Relaxed structures from a DFT study of these cases:
- an O vacancy with added H near the interface of HfO2/SiO2 on Si0.75Ge0.25(001) strained to Si
- an O vacancy near the interface of HfO2/SiO2 on Si0.75Ge0.25(001) strained to Si

They can include metastable forms and reference structures, such as a clean host or a free molecule. Learned potentials proposed many of the starting structures, and made any amorphous part.

A periodic cell (Ge22H5Hf33O129Si100, charge -1), relaxed in r2SCAN:
289
Lattice="10.8885 0 0 0 10.8885 0 1.0626 -0.3853 38.1647" pbc="T T T"
O 2.83 2.769 0.061
O 8.299 8.14 0.106
Si 4.037 3.865 0.229
Si 9.465 9.274 0.204
Si 1.585 1.752 0.332
Si 1.986 7.061 0.3
Si 4.052 9.392 0.277
Si 7.194 6.987 0.402
Si 7.49 1.805 0.493
Si 9.127 3.575 0.485
Ge 2.812 0.057 1.541
Si 0.229 8.14 1.498
Si 8.499 0.053 1.636
Si 5.661 2.774 1.607
Si 3.055 5.508 1.64
Ge 5.572 8.185 1.624
Ge 8.289 5.394 1.732
Ge 0.053 2.759 1.761
Si 4.276 1.378 2.937
Ge 1.539 4.215 2.996
Si 9.792 6.796 2.96
Si 1.501 9.524 2.969
Ge 7.002 9.617 2.967
Si 6.897 4.095 3.13
Si 4.319 6.811 3.107
Si 9.749 1.299 3.172
Ge 8.385 8.165 4.344
Si 5.594 0.044 4.37
Ge 2.912 2.738 4.354
Si 8.324 2.717 4.425
Si 0.183 5.513 4.432
Si 2.893 8.202 4.367
Si 0.235 -0.043 4.466
Si 5.63 5.474 4.509
Si 1.565 1.369 5.796
Si 6.951 1.372 5.752
Si 4.234 4.108 5.781
Si 9.71 4.104 5.774
Si 7.022 6.833 5.812
Si 1.546 6.858 5.755
Si 9.715 9.527 5.775
Si 4.265 9.553 5.764
Ge 8.326 0.009 7.14
Ge 5.583 2.72 7.143
Si 11.072 2.736 7.146
Si 2.942 0.046 7.159
Ge 2.881 5.481 7.161
Si 8.383 5.48 7.166
Si 5.64 8.195 7.152
Ge 11.045 8.155 7.165
Si 9.708 1.387 8.518
Si 1.511 4.099 8.545
Ge 6.968 4.128 8.533
Si 4.302 6.822 8.531
Ge 1.545 9.574 8.536
Si 4.261 1.373 8.586
Si 9.695 6.811 8.593
Si 6.975 9.535 8.561
Si 5.649 0.024 9.933
Si 11.007 0.015 9.893
Ge 8.325 2.715 9.945
Si 2.914 2.792 9.907
Si 5.603 5.47 9.943
Si 11.064 5.451 9.934
Ge 2.951 8.179 9.933
Si 8.335 8.194 9.943
Si 1.518 1.39 11.143
Si 9.652 4.148 11.284
Si 1.56 6.797 11.288
Si 6.952 6.836 11.282
Si 4.332 9.556 11.299
Si 9.674 9.572 11.341
Si 6.965 1.348 11.379
Si 4.272 4.115 11.362
Ge 2.89 0.07 12.538
Ge 10.993 2.667 12.524
Si 11.102 8.178 12.607
Ge 8.297 5.508 12.723
Si 2.97 5.564 12.72
Ge 5.649 8.181 12.749
Si 8.276 -0.018 12.792
Si 5.632 2.733 12.755
Ge 1.538 4.047 13.856
Si 1.574 9.558 13.925
Si 9.669 7.012 14.045
Si 4.25 1.312 14.059
Si 9.748 1.315 14.063
Si 6.836 4.209 14.171
Si 4.307 6.846 14.232
Ge 7.056 9.434 14.368
Si 10.954 5.385 15.077
Si 2.562 2.434 15.221
Si 8.531 2.946 15.198
Si 3.267 8.723 15.331
Si 11.282 0.053 15.395
Si 5.057 10.384 15.359
Si 6.066 6.013 15.608
Si 9.133 8.783 15.572
O 1.452 1.341 15.674
O 9.656 4.302 15.79
H 9.119 4.901 16.348
H 0.778 5.869 16.282
O 8.154 2.254 16.635
O 3.03 3.235 16.566
H 5.255 -0.056 16.773
O 5.156 5.461 16.931
O 2.55 8.622 16.855
O 11.354 10.353 16.957
O 9.011 8.101 17.14
Si 1.409 9.328 17.776
Si 2.613 3.325 18.113
O 6.486 3.543 18.131
O 10.067 5.887 18.146
Si 7.87 2.717 18.156
O 1.089 3.935 18.26
Si 5.316 4.66 18.288
Si 9.875 7.504 18.359
O 11.342 8.188 18.448
O 9.25 3.473 18.627
O 2.707 1.847 18.749
O 3.836 4.172 18.791
Si 10.539 4.476 18.819
O 2.13 10.146 18.991
O 7.534 1.468 19.103
O 5.928 5.561 19.503
Si 2.142 0.702 19.717
O 9.082 7.703 19.805
O 0.62 1.191 20.063
O 6.705 10.063 20.147
Si 7.571 0.538 20.409
O 10.738 4.725 20.395
O 9.157 0.231 20.645
Si 6.395 5.157 20.991
O 3.001 0.601 21.083
Si 10.439 0.997 21.227
O 7.848 4.51 21.269
Si 9.239 7.961 21.393
Hf 6.033 8.774 21.451
O 5.306 4.117 21.639
O 6.395 6.629 21.706
O 7.089 1.219 21.791
O 3.288 5.742 21.845
O 10.385 8.939 21.793
Hf 9.737 4.438 22
O 10.081 2.392 22.063
O 4.185 8.219 22.08
O 7.881 8.534 22.204
O 9.359 6.556 22.264
O 1.582 7.681 22.327
O 2.852 3.14 22.37
Si 3.909 4.347 22.381
O 11.096 0.264 22.52
Si 3.045 7.169 22.547
O 5.462 10.239 22.736
Hf 3.163 1.028 22.986
O 11.311 4.798 23.323
Hf 0.727 9.218 23.304
Hf 7.606 6.613 23.497
O 2.622 9.938 23.469
Hf 6.607 0.842 23.68
O 4.93 1.943 23.75
O 1.605 1.803 23.932
O 3.864 4.584 24.039
O 6.493 4.988 24.002
Hf 10.458 1.524 24.126
O 8.882 4.846 24.126
O 8.432 1.971 24.162
O 3.373 7.186 24.224
O 5.912 7.594 24.232
Hf 4.481 9.17 24.28
Hf 1.864 3.818 24.353
O 11.486 7.814 24.837
Hf 10.45 6.02 24.9
O 10.651 10.586 24.907
O 8.75 7.437 24.957
O 6.239 10.144 25.057
O 3.735 0.337 25.229
Hf 7.528 3.59 25.185
Hf 5.066 5.909 25.163
O 11.011 3.062 25.436
O 1.399 5.469 25.643
O 6.608 1.66 25.708
Hf 4.568 2.188 25.889
O 2.74 2.995 26.078
O 5.614 3.998 26.114
Hf 2.182 7.306 26.179
O 3.739 8.764 26.19
O 6.72 6.259 26.505
O 3.781 6.01 26.683
O 8.62 9.752 26.69
O 9.806 5.979 26.776
Hf 6.84 -0.254 26.917
Hf 8.317 7.57 26.949
O 1.471 0.758 27.016
O 1.303 9.106 27.036
Hf 10.54 10.401 26.957
O 8.018 3.743 27.079
Hf 3.042 10.462 27.064
O 9.938 1.433 27.202
Hf 0.956 2.697 27.325
O 4.714 0.878 27.519
O 6.503 8.811 27.721
Hf 6.529 4.899 28.065
O 1.968 6.892 28.241
O 9.996 7.933 28.182
O 7.283 1.119 28.358
O 10.408 3.897 28.369
Hf 8.895 2.479 28.545
O 2.253 3.779 28.487
O 4.918 3.658 28.629
Hf 3.399 5.454 28.662
O 8.044 6.157 28.719
Hf 9.974 5.838 28.915
O 5.242 6.375 29.019
O 2.791 9.709 29.031
O 10.635 10.318 29.041
Hf 0.854 8.496 29.144
Hf 5.612 1.863 29.371
O 0.935 1.851 29.509
Hf 5.772 8.319 29.549
O 7.313 3.45 29.57
O 5.425 10.48 29.834
O 3.738 1.495 30.054
O 11.085 6.921 30.276
O 9.293 1.866 30.44
Hf 2.366 2.955 30.364
O 2.914 5.098 30.546
O 7.39 8.192 30.521
Hf 3.618 10.352 30.686
Hf 10.911 0.474 30.75
O 9.546 4.655 30.892
O 4.409 8.458 31.049
O 0.932 9.346 31.052
O 5.857 2.493 31.401
Hf 7.939 3.229 31.56
O 1.956 0.842 31.759
O 1.058 3.672 31.813
Si 10.58 4.489 32.114
Si 7.716 8.385 32.092
O 3.504 3.362 32.232
O 7.073 4.915 32.219
Hf 11.17 7.854 32.306
O 9.886 0.074 32.437
O 2.395 7.197 32.419
O 9.176 7.821 32.353
O 7.468 9.932 32.466
Hf 2.516 5.168 32.622
Si 4.836 2.587 32.675
O 7.808 1.684 32.78
O 11.237 5.797 32.783
O 6.501 7.573 32.904
O 3.216 9.822 32.861
O 4.268 1.099 33.038
Si 8.411 0.226 33.08
O 4.723 5.927 33.09
Hf 4.055 7.935 33.122
Si 2.753 0.461 33.151
O 9.747 3.573 33.205
Si 6.373 5.92 33.239
O 5.441 3.31 34.004
O 11.19 8.716 34.087
O 1.919 0.766 34.46
O 2.44 5.175 34.579
O 7.181 5.82 34.649
O 8.257 0.046 34.701
Si 9.969 3.419 34.873
O 3.413 7.585 34.971
O 11.499 2.871 35.193
O 8.773 2.49 35.398
O 9.63 4.901 35.405
O 9.252 7.455 35.38
O 3.479 2.53 35.464
Si 5.106 2.786 35.533
Si 10.748 8.128 35.52
Si 1.947 1.95 35.583
Si 8.482 6.047 35.612
Si 2.432 6.426 35.603
Si 7.794 1.222 35.711
O 6.181 1.547 35.653
O 11.811 6.958 35.861
O 5.438 3.78 36.779
O 10.808 9.199 36.764
O 1.846 1.262 37.039
O 2.83 5.851 37.069
O 7.863 5.972 37.106
O 8.115 0.76 37.21
H 5.762 9.579 37.23
H 10.678 3.614 37.323
O 4.001 7.908 37.958

A periodic cell (Ge22H5Hf33O129Si100, charge -1), relaxed in r2SCAN:
289
Lattice="10.8885 0 0 0 10.8885 0 1.0626 -0.3853 38.1647" pbc="T T T"
O 2.831 2.774 0.049
O 8.3 8.145 0.096
Si 4.037 3.87 0.228
Si 9.465 9.281 0.205
Si 1.586 1.758 0.331
Si 1.986 7.068 0.304
Si 4.052 9.397 0.277
Si 7.195 6.993 0.403
Si 7.49 1.812 0.495
Si 9.127 3.581 0.484
Ge 2.813 0.064 1.542
Si 0.23 8.147 1.501
Si 8.499 0.059 1.637
Si 5.661 2.781 1.609
Si 3.056 5.514 1.641
Ge 5.574 8.192 1.625
Ge 8.291 5.402 1.731
Ge 0.055 2.766 1.759
Si 4.277 1.385 2.939
Ge 1.541 4.221 2.999
Si 9.793 6.802 2.963
Si 1.503 9.532 2.972
Ge 7.003 9.623 2.97
Si 6.9 4.103 3.132
Si 4.321 6.817 3.108
Si 9.752 1.306 3.173
Ge 8.387 8.172 4.348
Si 5.596 0.052 4.373
Ge 2.914 2.745 4.358
Si 8.328 2.726 4.427
Si 0.185 5.52 4.434
Si 2.896 8.21 4.37
Si 0.238 -0.035 4.47
Si 5.632 5.482 4.511
Si 1.568 1.377 5.801
Si 6.955 1.381 5.754
Si 4.238 4.116 5.785
Si 9.715 4.112 5.78
Si 7.024 6.842 5.816
Si 1.548 6.865 5.757
Si 9.717 9.536 5.779
Si 4.268 9.56 5.768
Ge 8.33 0.019 7.144
Ge 5.588 2.728 7.147
Si 2.946 0.055 7.164
Si 11.078 2.744 7.154
Ge 2.883 5.489 7.164
Si 8.386 5.49 7.17
Si 5.644 8.206 7.159
Ge 11.048 8.162 7.169
Si 9.713 1.394 8.527
Ge 6.975 4.135 8.537
Si 4.305 6.83 8.533
Ge 1.547 9.583 8.539
Si 4.266 1.382 8.593
Si 1.519 4.108 8.553
Si 9.696 6.821 8.599
Si 6.979 9.55 8.568
Si 5.656 0.038 9.945
Si 11.013 0.022 9.902
Si 2.926 2.802 9.919
Si 5.606 5.477 9.943
Si 11.065 5.457 9.938
Ge 2.953 8.186 9.934
Si 8.341 8.211 9.949
Ge 8.332 2.724 9.954
Si 1.523 1.402 11.148
Si 9.662 4.152 11.296
Si 1.561 6.804 11.288
Si 6.954 6.847 11.275
Si 4.332 9.565 11.3
Si 6.971 1.366 11.395
Si 4.289 4.123 11.376
Si 9.678 9.585 11.357
Ge 2.896 0.082 12.541
Ge 11.002 2.669 12.544
Si 11.104 8.178 12.616
Ge 8.296 5.523 12.714
Si 2.967 5.566 12.715
Ge 5.64 8.179 12.744
Si 8.29 0.011 12.809
Si 5.661 2.761 12.789
Ge 1.54 4.069 13.867
Si 1.571 9.571 13.925
Si 9.686 6.982 14.043
Si 4.262 1.323 14.063
Si 9.728 1.365 14.103
Si 6.889 4.236 14.206
Si 4.291 6.847 14.228
Ge 7.042 9.444 14.345
Si 10.887 5.305 15.12
Si 2.563 2.438 15.211
Si 8.653 3.093 15.285
Si 3.265 8.728 15.32
Si 11.28 0.074 15.389
Si 5.055 10.387 15.361
Si 9.104 8.772 15.513
Si 6.048 6.034 15.598
O 1.469 1.338 15.701
O 9.729 4.287 15.863
H 0.756 5.881 16.27
O 3.033 3.232 16.57
O 8.169 2.292 16.652
H 5.258 -0.065 16.778
O 5.152 5.431 16.926
O 2.55 8.615 16.857
O 11.337 10.339 16.954
O 8.952 8.056 17.12
H 9.57 5.524 17.211
Si 1.398 9.313 17.753
Si 2.645 3.286 18.115
O 9.95 5.81 18.088
Si 7.863 2.694 18.166
O 6.521 3.576 18.205
O 1.108 3.898 18.306
Si 5.32 4.666 18.294
Si 9.824 7.57 18.347
O 11.324 8.132 18.408
O 2.716 1.803 18.742
O 9.27 3.384 18.724
O 3.853 4.136 18.809
Si 10.557 4.353 18.867
O 2.077 10.108 19.011
O 7.489 1.432 19.084
O 5.895 5.6 19.51
Si 2.128 0.675 19.715
O 9.083 7.657 19.805
O 0.617 1.202 20.062
O 6.699 10.038 20.144
Si 7.554 0.521 20.396
O 10.714 4.842 20.374
O 9.148 0.235 20.615
Si 6.383 5.174 20.984
O 2.983 0.578 21.084
Si 10.42 1.006 21.212
O 7.843 4.537 21.259
Si 9.238 7.963 21.398
Hf 6.018 8.771 21.459
O 5.308 4.126 21.64
O 6.389 6.64 21.712
O 10.398 8.942 21.746
O 7.085 1.201 21.783
O 3.279 5.742 21.843
O 10.073 2.416 22.028
Hf 9.725 4.452 22.002
O 4.167 8.221 22.076
O 7.884 8.543 22.197
O 9.361 6.569 22.275
O 1.567 7.674 22.331
O 2.856 3.136 22.361
Si 3.908 4.348 22.377
O 11.049 0.267 22.516
Si 3.033 7.168 22.547
O 5.44 10.245 22.735
Hf 3.163 1.026 22.98
O 11.308 4.797 23.308
Hf 0.714 9.221 23.295
Hf 7.597 6.619 23.5
O 2.6 9.938 23.467
Hf 6.601 0.841 23.675
O 4.929 1.947 23.745
O 1.595 1.801 23.911
O 3.859 4.585 24.034
O 6.491 4.993 24.002
Hf 10.45 1.524 24.125
O 8.427 1.974 24.145
O 8.88 4.843 24.104
O 3.366 7.189 24.222
O 5.903 7.601 24.226
Hf 1.859 3.816 24.345
Hf 4.466 9.175 24.282
O 11.475 7.819 24.83
Hf 10.445 6.023 24.893
O 10.646 10.589 24.903
O 8.743 7.439 24.955
O 6.234 10.146 25.052
O 3.73 0.334 25.217
Hf 7.521 3.589 25.181
Hf 5.058 5.912 25.161
O 11.01 3.063 25.428
O 1.394 5.472 25.63
O 6.607 1.663 25.7
Hf 4.564 2.188 25.883
O 2.735 2.992 26.066
O 5.607 3.998 26.107
Hf 2.174 7.307 26.176
O 3.733 8.765 26.19
O 6.713 6.262 26.499
O 3.773 6.012 26.677
O 8.615 9.754 26.686
O 9.803 5.981 26.767
Hf 6.833 -0.253 26.916
Hf 8.312 7.573 26.949
O 1.467 0.759 27.008
O 1.298 9.108 27.032
Hf 10.534 10.402 26.957
O 8.015 3.747 27.07
Hf 3.035 10.463 27.063
O 9.933 1.436 27.194
Hf 0.953 2.698 27.324
O 4.712 0.877 27.509
O 6.499 8.811 27.717
Hf 6.526 4.902 28.063
O 1.963 6.894 28.235
O 9.991 7.935 28.176
O 7.279 1.123 28.351
O 10.405 3.9 28.361
Hf 8.892 2.481 28.542
O 2.253 3.779 28.478
O 4.916 3.661 28.623
Hf 3.395 5.456 28.661
O 8.041 6.161 28.712
Hf 9.972 5.84 28.913
O 5.239 6.377 29.013
O 2.786 9.714 29.027
O 10.631 10.321 29.037
Hf 0.849 8.498 29.142
Hf 5.61 1.867 29.37
O 0.932 1.854 29.5
Hf 5.768 8.321 29.548
O 7.313 3.456 29.563
O 5.423 10.484 29.827
O 3.734 1.499 30.045
O 11.083 6.923 30.269
O 9.292 1.87 30.433
Hf 2.361 2.958 30.361
O 2.908 5.099 30.54
O 7.387 8.195 30.517
Hf 10.909 0.477 30.749
Hf 3.617 10.357 30.684
O 9.546 4.66 30.884
O 4.405 8.463 31.042
O 0.926 9.349 31.048
O 5.853 2.499 31.394
Hf 7.937 3.235 31.559
O 1.953 0.846 31.752
O 1.054 3.673 31.808
Si 10.577 4.493 32.109
Si 7.714 8.388 32.089
O 3.501 3.366 32.225
O 7.07 4.921 32.213
O 9.175 7.822 32.345
Hf 11.168 7.858 32.309
O 9.883 0.08 32.432
O 2.393 7.2 32.414
O 7.468 9.935 32.461
Hf 2.515 5.171 32.624
Si 4.834 2.591 32.672
O 7.804 1.686 32.77
O 11.236 5.801 32.777
O 6.498 7.577 32.899
O 3.211 9.826 32.853
O 4.266 1.1 33.023
Si 8.408 0.23 33.078
Si 2.75 0.465 33.146
O 4.72 5.931 33.086
Hf 4.051 7.939 33.124
O 9.74 3.578 33.196
Si 6.371 5.924 33.237
O 5.44 3.313 33.999
O 11.185 8.723 34.084
O 1.917 0.772 34.454
O 2.439 5.181 34.577
O 7.179 5.825 34.645
O 8.253 0.052 34.697
Si 9.965 3.424 34.869
O 3.409 7.59 34.967
O 11.497 2.876 35.182
O 8.768 2.495 35.387
O 9.628 4.907 35.395
O 9.248 7.461 35.372
O 3.476 2.535 35.452
Si 5.104 2.791 35.532
Si 10.743 8.135 35.52
O 6.178 1.551 35.646
Si 1.945 1.956 35.58
Si 8.479 6.053 35.611
Si 2.428 6.432 35.606
Si 7.791 1.227 35.711
O 11.806 6.962 35.85
O 5.437 3.786 36.774
O 10.808 9.205 36.762
O 1.846 1.268 37.034
O 2.826 5.86 37.068
O 7.863 5.978 37.104
O 8.116 0.769 37.208
H 5.761 9.583 37.228
H 10.672 3.615 37.317
O 4.002 7.912 37.953

A periodic cell (Ge22H5Hf33O129Si100, net moment 1 μB), relaxed in HSE06:
289
Lattice="10.8885 0 0 0 10.8885 0 1.0626 -0.3853 38.1647" pbc="T T T"
O 2.835 2.759 0.107
Si 4.04 3.854 0.24
O 8.304 8.136 0.155
Si 9.471 9.266 0.216
Si 1.59 1.741 0.344
Si 1.992 7.062 0.301
Si 4.058 9.391 0.291
Si 7.198 6.983 0.415
Si 7.49 1.799 0.507
Si 9.124 3.563 0.507
Si 0.237 8.134 1.51
Si 8.505 0.047 1.644
Ge 2.818 0.053 1.56
Si 5.665 2.77 1.625
Si 3.06 5.505 1.642
Ge 5.574 8.178 1.639
Ge 8.29 5.387 1.748
Ge 0.054 2.748 1.773
Si 4.284 1.373 2.95
Ge 1.544 4.213 2.997
Si 9.8 6.788 2.967
Si 1.505 9.518 2.98
Ge 7.006 9.614 2.973
Si 6.9 4.089 3.145
Si 4.322 6.801 3.116
Si 9.752 1.288 3.183
Ge 8.39 8.158 4.345
Si 5.6 0.039 4.377
Ge 2.916 2.736 4.356
Si 8.332 2.711 4.428
Si 0.188 5.504 4.437
Si 2.898 8.196 4.371
Si 5.634 5.47 4.519
Si 0.243 10.839 4.474
Si 1.573 1.367 5.799
Si 6.96 1.366 5.752
Si 4.24 4.103 5.784
Si 9.719 4.094 5.776
Si 7.029 6.83 5.818
Si 1.551 6.852 5.753
Si 4.271 9.546 5.766
Si 9.723 9.519 5.775
Ge 8.339 0.004 7.135
Ge 5.592 2.713 7.14
Si 2.95 0.042 7.157
Si 11.081 2.729 7.151
Ge 2.887 5.479 7.158
Si 8.393 5.471 7.162
Ge 11.05 8.145 7.165
Si 5.646 8.194 7.155
Si 9.721 1.375 8.52
Si 1.521 4.099 8.541
Ge 6.981 4.119 8.529
Si 4.307 6.818 8.528
Ge 1.55 9.571 8.53
Si 4.271 1.367 8.581
Si 9.701 6.796 8.591
Si 6.988 9.535 8.556
Si 5.669 0.026 9.925
Si 11.015 0.003 9.898
Ge 8.341 2.708 9.942
Si 2.925 2.789 9.892
Si 11.071 5.441 9.934
Si 5.61 5.462 9.929
Ge 2.954 8.177 9.928
Si 8.341 8.184 9.931
Si 1.526 1.395 11.123
Si 4.287 4.108 11.344
Si 9.678 4.125 11.286
Si 1.552 6.803 11.283
Si 6.96 6.826 11.265
Si 9.677 9.544 11.337
Si 4.347 9.562 11.277
Si 6.983 1.344 11.38
Ge 2.926 0.1 12.501
Ge 11.021 2.65 12.537
Si 11.096 8.169 12.632
Si 5.639 2.726 12.747
Si 2.941 5.527 12.673
Ge 8.303 5.496 12.694
Ge 5.643 8.165 12.725
Si 8.306 -0.03 12.779
Ge 1.529 4.075 13.867
Si 1.607 9.585 13.866
Si 4.264 1.324 14.057
Si 9.733 1.307 14.057
Si 6.956 4.105 14.144
Si 9.738 6.883 14.051
Si 4.188 6.894 14.16
Ge 6.991 9.494 14.319
Si 2.616 2.499 15.207
Si 10.881 5.224 15.209
Si 0.509 0.168 15.293
Si 8.681 2.97 15.302
Si 3.23 8.762 15.332
Si 5.816 5.773 15.401
Si 5.028 10.405 15.379
Si 8.826 8.451 15.546
H 6.914 6.772 15.591
O 1.541 1.375 15.698
O 9.772 4.119 15.758
H 0.755 5.814 16.328
O 8.166 2.199 16.649
O 3.057 3.291 16.555
O 11.202 10.287 16.737
H 5.271 -0.059 16.787
O 2.464 8.658 16.813
O 5.213 5.487 16.898
O 8.839 7.996 17.144
Si 1.282 9.376 17.683
O 6.494 3.557 18.05
Si 2.609 3.378 18.103
Si 7.873 2.716 18.151
O 1.089 3.979 18.234
O 10.065 5.905 18.188
Si 5.346 4.669 18.271
Si 9.789 7.485 18.372
O 11.205 8.264 18.355
O 9.245 3.463 18.631
O 2.69 1.906 18.739
O 3.85 4.225 18.745
Si 10.523 4.476 18.814
O 1.977 10.259 18.847
O 7.471 1.503 19.117
O 5.961 5.567 19.468
Si 2.078 0.759 19.68
O 9.022 7.735 19.804
O 0.576 1.267 20.053
O 6.679 10.074 20.136
Si 7.541 0.549 20.406
O 10.73 4.694 20.388
O 9.136 0.261 20.601
O 2.941 0.585 21.027
Si 6.388 5.182 20.981
Si 10.4 1.028 21.217
O 7.827 4.526 21.261
Si 9.202 7.979 21.398
Hf 6.006 8.795 21.459
O 5.279 4.159 21.606
O 6.382 6.654 21.679
O 7.079 1.207 21.797
O 3.252 5.761 21.837
O 10.362 8.94 21.781
Hf 9.718 4.455 21.997
O 4.163 8.227 22.047
O 10.039 2.405 22.066
O 9.323 6.567 22.243
O 7.856 8.553 22.21
O 2.853 3.15 22.34
O 1.567 7.709 22.312
Si 3.888 4.371 22.364
O 11.052 0.274 22.496
Si 3.025 7.191 22.537
O 5.424 10.254 22.739
Hf 3.14 1.036 22.939
O 11.28 4.804 23.318
Hf 0.707 9.234 23.294
O 2.603 9.959 23.445
Hf 7.579 6.63 23.498
Hf 6.585 0.846 23.687
O 4.895 1.933 23.737
O 1.589 1.818 23.886
O 3.842 4.601 24.017
O 6.472 5.005 23.995
Hf 10.441 1.54 24.114
O 8.857 4.861 24.117
O 8.41 1.981 24.168
O 3.354 7.211 24.209
O 5.884 7.604 24.22
Hf 1.846 3.828 24.344
Hf 4.451 9.192 24.291
O 11.468 7.826 24.823
Hf 10.427 6.031 24.897
O 10.644 10.608 24.897
O 8.732 7.437 24.952
O 6.225 10.153 25.056
O 3.716 0.328 25.233
Hf 7.501 3.604 25.184
Hf 5.044 5.915 25.16
O 11.007 3.059 25.424
O 1.378 5.481 25.623
O 6.577 1.674 25.691
Hf 4.54 2.183 25.872
O 2.717 3.002 26.058
O 5.586 4.003 26.1
Hf 2.159 7.313 26.176
O 3.711 8.771 26.19
O 6.701 6.262 26.497
O 3.756 6.023 26.675
O 8.613 9.761 26.687
O 9.79 5.992 26.773
Hf 6.831 -0.25 26.919
O 1.461 0.767 27.021
Hf 8.304 7.574 26.951
O 1.284 9.115 27.038
Hf 10.531 10.423 26.953
O 7.987 3.748 27.078
Hf 3.023 10.465 27.077
O 9.932 1.45 27.207
Hf 0.939 2.704 27.325
O 4.695 0.893 27.513
O 6.507 8.819 27.727
Hf 6.513 4.912 28.065
O 1.945 6.895 28.232
O 9.977 7.926 28.189
O 7.263 1.133 28.346
O 10.388 3.906 28.366
Hf 8.875 2.49 28.546
O 2.243 3.777 28.484
O 4.91 3.675 28.636
Hf 3.38 5.461 28.658
O 8.028 6.166 28.712
Hf 9.96 5.849 28.913
O 5.219 6.391 29.011
O 2.774 9.711 29.039
O 10.625 10.321 29.032
Hf 0.834 8.502 29.142
Hf 5.597 1.874 29.367
O 0.921 1.86 29.522
O 7.299 3.456 29.574
Hf 5.769 8.329 29.556
O 5.407 10.479 29.815
O 3.731 1.502 30.061
O 11.069 6.926 30.277
O 9.268 1.861 30.433
Hf 2.356 2.962 30.366
O 2.894 5.096 30.54
O 7.38 8.208 30.538
Hf 10.893 0.475 30.746
Hf 3.612 10.361 30.689
O 9.544 4.637 30.919
O 0.9 9.348 31.048
O 4.415 8.476 31.061
O 5.855 2.485 31.409
Hf 7.929 3.229 31.564
O 1.946 0.835 31.763
O 1.064 3.675 31.827
Si 10.584 4.483 32.133
Si 7.715 8.397 32.103
O 3.51 3.376 32.225
O 7.074 4.911 32.248
Hf 11.162 7.853 32.307
O 9.881 0.086 32.44
O 2.399 7.203 32.423
O 9.173 7.833 32.36
O 7.469 9.94 32.487
Hf 2.518 5.176 32.621
Si 4.829 2.587 32.676
O 7.816 1.694 32.797
O 11.242 5.799 32.779
O 6.509 7.579 32.917
O 3.212 9.829 32.864
O 4.25 1.107 33.039
Si 8.414 0.236 33.09
O 4.733 5.942 33.105
Hf 4.057 7.942 33.126
Si 2.742 0.462 33.153
O 9.773 3.573 33.239
Si 6.381 5.93 33.254
O 5.425 3.297 34.016
O 11.185 8.701 34.1
O 1.918 0.773 34.467
O 2.442 5.189 34.581
O 8.265 0.053 34.712
O 7.187 5.832 34.666
Si 9.982 3.417 34.899
O 3.421 7.596 34.981
O 11.507 2.869 35.242
O 8.794 2.483 35.428
O 9.627 4.891 35.44
O 9.263 7.445 35.412
O 3.484 2.514 35.498
Si 5.107 2.772 35.542
Si 10.757 8.12 35.532
Si 1.952 1.939 35.6
Si 8.485 6.044 35.629
Si 2.444 6.436 35.603
Si 7.804 1.224 35.722
O 6.194 1.548 35.665
O 11.828 6.967 35.886
O 5.437 3.758 36.799
O 10.809 9.187 36.786
O 1.861 1.242 37.056
O 2.844 5.862 37.073
O 7.865 5.977 37.125
O 8.11 0.765 37.229
H 5.772 9.582 37.251
H 10.676 3.61 37.351
O 4 7.917 37.985
